Relaxed structures from a DFT study of AlHCl adsorbed on Al-terminated RuAl(100)

They can include metastable forms and reference structures, such as a clean host or a free molecule. Learned potentials proposed many of the starting structures, and made any amorphous part.

A slab (Al49ClHRu36), relaxed in rev-vdW-DF2 with the first 48 atoms held:
87
Lattice="10.7907 0 0 -4.1503 9.9606 0 0 0 25" pbc="T T F"
Al 0 0 6
Al 4.15 0.83 6
Al 8.3 1.66 6
Al 1.66 2.49 6
Al 5.81 3.32 6
Al -0.83 4.15 6
Al 3.32 4.98 6
Al 7.471 5.81 6
Al 0.83 6.64 6
Al 4.98 7.471 6
Al -1.66 8.3 6
Al 2.49 9.131 6
Ru 2.075 0.415 7.496
Ru 6.225 1.245 7.496
Ru -0.415 2.075 7.496
Ru 3.735 2.905 7.496
Ru 7.886 3.735 7.496
Ru 1.245 4.565 7.496
Ru 5.395 5.395 7.496
Ru -1.245 6.225 7.496
Ru 2.905 7.056 7.496
Ru 7.055 7.886 7.496
Ru 0.415 8.716 7.496
Ru 4.565 9.546 7.496
Al 0 0 8.993
Al 4.15 0.83 8.993
Al 8.3 1.66 8.993
Al 1.66 2.49 8.993
Al 5.81 3.32 8.993
Al -0.83 4.15 8.993
Al 3.32 4.98 8.993
Al 7.471 5.81 8.993
Al 0.83 6.64 8.993
Al 4.98 7.471 8.993
Al -1.66 8.3 8.993
Al 2.49 9.131 8.993
Ru 2.075 0.415 10.489
Ru 6.225 1.245 10.489
Ru -0.415 2.075 10.489
Ru 3.735 2.905 10.489
Ru 7.886 3.735 10.489
Ru 1.245 4.565 10.489
Ru 5.395 5.395 10.489
Ru -1.245 6.225 10.489
Ru 2.905 7.056 10.489
Ru 7.055 7.886 10.489
Ru 0.415 8.716 10.489
Ru 4.565 9.546 10.489
Al 10.768 0.002 11.993
Al 4.149 0.83 11.971
Al 8.303 1.646 11.995
Al 1.651 2.486 11.971
Al 5.806 3.313 11.968
Al -0.828 4.138 11.969
Al 3.318 4.984 11.967
Al 7.471 5.806 11.957
Al 0.834 6.645 11.969
Al 4.971 7.495 11.979
Al -1.644 8.305 11.964
Al 2.51 9.134 11.994
Ru 2.074 0.411 13.524
Ru 6.223 1.235 13.521
Ru -0.427 2.052 13.539
Ru 3.721 2.912 13.529
Ru 7.88 3.744 13.515
Ru 1.244 4.564 13.516
Ru 5.394 5.394 13.512
Ru -1.241 6.22 13.516
Ru 2.907 7.068 13.525
Ru 7.067 7.886 13.482
Ru 0.43 8.718 13.54
Ru 4.55 9.569 13.65
Al 4.157 0.836 14.785
Al 1.637 2.483 14.795
Al 5.806 3.308 14.777
Al -0.83 4.134 14.783
Al 3.315 4.999 14.791
Al 7.469 5.824 14.779
Al 0.837 6.637 14.789
Al 5.011 7.455 14.789
Al -1.657 8.292 14.782
Al 8.252 1.742 14.902
Al 2.461 9.124 14.935
Al -4.077 9.925 14.909
H 8.372 1.525 16.637
Al 4.872 9.875 16.734
Cl 2.706 9.065 17.309

A slab (Al49ClHRu36), relaxed in rev-vdW-DF2 with the first 48 atoms held:
87
Lattice="10.7907 0 0 -4.1503 9.9606 0 0 0 25" pbc="T T F"
Al 0 0 6
Al 4.15 0.83 6
Al 8.3 1.66 6
Al 1.66 2.49 6
Al 5.81 3.32 6
Al -0.83 4.15 6
Al 3.32 4.98 6
Al 7.471 5.81 6
Al 0.83 6.64 6
Al 4.98 7.471 6
Al -1.66 8.3 6
Al 2.49 9.131 6
Ru 2.075 0.415 7.496
Ru 6.225 1.245 7.496
Ru -0.415 2.075 7.496
Ru 3.735 2.905 7.496
Ru 7.886 3.735 7.496
Ru 1.245 4.565 7.496
Ru 5.395 5.395 7.496
Ru -1.245 6.225 7.496
Ru 2.905 7.056 7.496
Ru 7.055 7.886 7.496
Ru 0.415 8.716 7.496
Ru 4.565 9.546 7.496
Al 0 0 8.993
Al 4.15 0.83 8.993
Al 8.3 1.66 8.993
Al 1.66 2.49 8.993
Al 5.81 3.32 8.993
Al -0.83 4.15 8.993
Al 3.32 4.98 8.993
Al 7.471 5.81 8.993
Al 0.83 6.64 8.993
Al 4.98 7.471 8.993
Al -1.66 8.3 8.993
Al 2.49 9.131 8.993
Ru 2.075 0.415 10.489
Ru 6.225 1.245 10.489
Ru -0.415 2.075 10.489
Ru 3.735 2.905 10.489
Ru 7.886 3.735 10.489
Ru 1.245 4.565 10.489
Ru 5.395 5.395 10.489
Ru -1.245 6.225 10.489
Ru 2.905 7.056 10.489
Ru 7.055 7.886 10.489
Ru 0.415 8.716 10.489
Ru 4.565 9.546 10.489
Al 0.001 0.01 11.971
Al 4.152 0.814 11.964
Al 8.313 1.663 11.969
Al 1.65 2.51 11.993
Al 5.814 3.321 11.957
Al -0.816 4.153 11.995
Al 3.294 4.979 11.979
Al 7.475 5.817 11.967
Al 0.835 6.62 11.994
Al 4.976 7.471 11.967
Al -1.66 8.302 11.971
Al 2.487 9.126 11.969
Ru 2.078 0.418 13.524
Ru 6.232 1.244 13.516
Ru -0.398 2.095 13.539
Ru 3.74 2.894 13.482
Ru 7.874 3.736 13.514
Ru 5.396 5.397 13.511
Ru -1.236 6.232 13.52
Ru 2.895 7.049 13.525
Ru 7.044 7.896 13.529
Ru 0.419 8.701 13.539
Ru 4.567 9.547 13.516
Ru 1.218 4.57 13.653
Al -0.003 0.024 14.795
Al 4.159 0.83 14.782
Al 8.316 1.667 14.783
Al 5.797 3.316 14.779
Al 3.348 4.959 14.789
Al 7.48 5.819 14.777
Al 4.961 7.468 14.791
Al -1.662 8.292 14.785
Al 2.496 9.126 14.789
Al 1.721 2.434 14.91
Al -0.927 4.164 14.9
Al 0.825 6.671 14.935
H -0.675 4.138 16.635
Al 1.061 4.155 16.727
Cl 0.976 6.467 17.308

A slab (Al49ClHRu36), relaxed in rev-vdW-DF2 with the first 48 atoms held:
87
Lattice="10.7907 0 0 -4.1503 9.9606 0 0 0 25" pbc="T T F"
Al 0 0 6
Al 4.15 0.83 6
Al 8.3 1.66 6
Al 1.66 2.49 6
Al 5.81 3.32 6
Al -0.83 4.15 6
Al 3.32 4.98 6
Al 7.471 5.81 6
Al 0.83 6.64 6
Al 4.98 7.471 6
Al -1.66 8.3 6
Al 2.49 9.131 6
Ru 2.075 0.415 7.496
Ru 6.225 1.245 7.496
Ru -0.415 2.075 7.496
Ru 3.735 2.905 7.496
Ru 7.886 3.735 7.496
Ru 1.245 4.565 7.496
Ru 5.395 5.395 7.496
Ru -1.245 6.225 7.496
Ru 2.905 7.056 7.496
Ru 7.055 7.886 7.496
Ru 0.415 8.716 7.496
Ru 4.565 9.546 7.496
Al 0 0 8.993
Al 4.15 0.83 8.993
Al 8.3 1.66 8.993
Al 1.66 2.49 8.993
Al 5.81 3.32 8.993
Al -0.83 4.15 8.993
Al 3.32 4.98 8.993
Al 7.471 5.81 8.993
Al 0.83 6.64 8.993
Al 4.98 7.471 8.993
Al -1.66 8.3 8.993
Al 2.49 9.131 8.993
Ru 2.075 0.415 10.489
Ru 6.225 1.245 10.489
Ru -0.415 2.075 10.489
Ru 3.735 2.905 10.489
Ru 7.886 3.735 10.489
Ru 1.245 4.565 10.489
Ru 5.395 5.395 10.489
Ru -1.245 6.225 10.489
Ru 2.905 7.056 10.489
Ru 7.055 7.886 10.489
Ru 0.415 8.716 10.489
Ru 4.565 9.546 10.489
Al -1.674 8.296 11.948
Al 10.766 0.002 11.99
Al 4.17 0.838 11.953
Al 8.31 1.639 12.001
Al 1.653 2.492 11.96
Al 5.811 3.31 11.955
Al -0.831 4.151 11.96
Al 3.319 4.976 11.956
Al 7.473 5.813 11.953
Al 0.831 6.637 11.955
Al 4.972 7.492 11.981
Al 2.514 9.135 11.99
Ru 2.105 0.42 13.494
Ru 6.258 1.242 13.518
Ru -0.434 2.071 13.527
Ru 3.734 2.901 13.53
Ru 7.882 3.755 13.517
Ru 1.247 4.567 13.511
Ru 5.397 5.375 13.499
Ru -1.247 6.235 13.524
Ru 2.91 7.058 13.512
Ru 7.037 7.892 13.503
Ru 0.388 8.71 13.493
Ru 4.564 9.551 13.983
Al 0.168 0.036 14.835
Al 4.182 0.837 14.774
Al 1.646 2.495 14.773
Al 5.8 3.308 14.778
Al -0.817 4.163 14.776
Al 3.313 4.98 14.779
Al 7.473 5.827 14.775
Al 0.833 6.633 14.777
Al 5.007 7.317 14.829
Al -1.683 8.295 14.778
Al 2.32 9.092 14.84
Al 8.264 1.879 14.955
Al 4.505 9.785 16.406
H 8.33 1.502 16.732
Cl 4.763 8.742 18.251

A slab (Al49ClHRu36), relaxed in rev-vdW-DF2 with the first 48 atoms held:
87
Lattice="10.7907 0 0 -4.1503 9.9606 0 0 0 25" pbc="T T F"
Al 0 0 6
Al 4.15 0.83 6
Al 8.3 1.66 6
Al 1.66 2.49 6
Al 5.81 3.32 6
Al -0.83 4.15 6
Al 3.32 4.98 6
Al 7.471 5.81 6
Al 0.83 6.64 6
Al 4.98 7.471 6
Al -1.66 8.3 6
Al 2.49 9.131 6
Ru 2.075 0.415 7.496
Ru 6.225 1.245 7.496
Ru -0.415 2.075 7.496
Ru 3.735 2.905 7.496
Ru 7.886 3.735 7.496
Ru 1.245 4.565 7.496
Ru 5.395 5.395 7.496
Ru -1.245 6.225 7.496
Ru 2.905 7.056 7.496
Ru 7.055 7.886 7.496
Ru 0.415 8.716 7.496
Ru 4.565 9.546 7.496
Al 0 0 8.993
Al 4.15 0.83 8.993
Al 8.3 1.66 8.993
Al 1.66 2.49 8.993
Al 5.81 3.32 8.993
Al -0.83 4.15 8.993
Al 3.32 4.98 8.993
Al 7.471 5.81 8.993
Al 0.83 6.64 8.993
Al 4.98 7.471 8.993
Al -1.66 8.3 8.993
Al 2.49 9.131 8.993
Ru 2.075 0.415 10.489
Ru 6.225 1.245 10.489
Ru -0.415 2.075 10.489
Ru 3.735 2.905 10.489
Ru 7.886 3.735 10.489
Ru 1.245 4.565 10.489
Ru 5.395 5.395 10.489
Ru -1.245 6.225 10.489
Ru 2.905 7.056 10.489
Ru 7.055 7.886 10.489
Ru 0.415 8.716 10.489
Ru 4.565 9.546 10.489
Al 5.824 3.324 11.948
Al -0.009 0.021 12.001
Al 4.131 0.822 11.953
Al 8.325 1.657 11.99
Al 1.636 2.485 11.99
Al -0.821 4.128 11.982
Al 3.32 4.984 11.955
Al 7.468 5.807 11.953
Al 0.831 6.645 11.955
Al 4.981 7.47 11.96
Al -1.661 8.311 11.955
Al 2.497 9.129 11.96
Ru 2.042 0.418 13.518
Ru 6.195 1.24 13.494
Ru 3.763 2.911 13.493
Ru 7.904 3.728 13.503
Ru 1.24 4.562 13.512
Ru 5.398 5.385 13.523
Ru -1.247 6.246 13.498
Ru 2.903 7.054 13.51
Ru 7.059 7.866 13.517
Ru 0.416 8.72 13.53
Ru 4.585 9.55 13.528
Ru -0.414 2.069 13.986
Al 4.119 0.823 14.774
Al 8.131 1.624 14.836
Al 1.83 2.529 14.838
Al 5.833 3.326 14.778
Al -0.856 4.304 14.829
Al 3.317 4.987 14.777
Al 7.468 5.794 14.775
Al 0.838 6.641 14.779
Al 4.967 7.457 14.776
Al -1.65 8.313 14.778
Al 2.504 9.126 14.772
Al 6.677 9.741 14.956
Al -0.36 1.834 16.41
H -0.027 0.155 16.73
Cl -0.589 2.864 18.265

A slab (Al49ClHRu36), relaxed in rev-vdW-DF2 with the first 48 atoms held:
87
Lattice="10.7907 0 0 -4.1503 9.9606 0 0 0 25" pbc="T T F"
Al 0 0 6
Al 4.15 0.83 6
Al 8.3 1.66 6
Al 1.66 2.49 6
Al 5.81 3.32 6
Al -0.83 4.15 6
Al 3.32 4.98 6
Al 7.471 5.81 6
Al 0.83 6.64 6
Al 4.98 7.471 6
Al -1.66 8.3 6
Al 2.49 9.131 6
Ru 2.075 0.415 7.496
Ru 6.225 1.245 7.496
Ru -0.415 2.075 7.496
Ru 3.735 2.905 7.496
Ru 7.886 3.735 7.496
Ru 1.245 4.565 7.496
Ru 5.395 5.395 7.496
Ru -1.245 6.225 7.496
Ru 2.905 7.056 7.496
Ru 7.055 7.886 7.496
Ru 0.415 8.716 7.496
Ru 4.565 9.546 7.496
Al 0 0 8.993
Al 4.15 0.83 8.993
Al 8.3 1.66 8.993
Al 1.66 2.49 8.993
Al 5.81 3.32 8.993
Al -0.83 4.15 8.993
Al 3.32 4.98 8.993
Al 7.471 5.81 8.993
Al 0.83 6.64 8.993
Al 4.98 7.471 8.993
Al -1.66 8.3 8.993
Al 2.49 9.131 8.993
Ru 2.075 0.415 10.489
Ru 6.225 1.245 10.489
Ru -0.415 2.075 10.489
Ru 3.735 2.905 10.489
Ru 7.886 3.735 10.489
Ru 1.245 4.565 10.489
Ru 5.395 5.395 10.489
Ru -1.245 6.225 10.489
Ru 2.905 7.056 10.489
Ru 7.055 7.886 10.489
Ru 0.415 8.716 10.489
Ru 4.565 9.546 10.489
Al 4.151 0.828 11.966
Al 8.298 1.675 11.988
Al 1.652 2.48 11.967
Al 5.83 3.326 11.973
Al -0.836 4.146 11.987
Al 3.327 4.983 11.959
Al 7.471 5.802 11.989
Al 0.818 6.642 11.968
Al 4.98 7.487 11.976
Al -1.665 8.294 11.974
Al 2.496 9.131 11.969
Al 6.639 9.952 11.978
Ru 2.081 0.407 13.53
Ru 6.232 1.247 13.514
Ru -0.431 2.063 13.528
Ru 3.731 2.902 13.51
Ru 1.262 4.567 13.495
Ru 5.394 5.406 13.513
Ru -1.267 6.215 13.53
Ru 2.896 7.058 13.52
Ru 7.053 7.871 13.548
Ru 0.412 8.714 13.521
Ru 7.91 3.749 13.586
Ru 4.557 9.571 13.554
Al 0.002 0.001 14.797
Al 4.166 0.834 14.788
Al 1.647 2.489 14.778
Al 5.802 3.326 14.759
Al 3.328 4.982 14.782
Al 0.812 6.626 14.784
Al 4.966 7.478 14.791
Al -1.659 8.28 14.801
Al 2.481 9.136 14.794
Al 8.272 1.678 14.927
Al -0.728 4.147 14.866
Al 7.433 5.806 14.935
H 7.473 5.433 16.718
Al 8.704 4.203 16.973
Cl 7.758 2.049 17.332
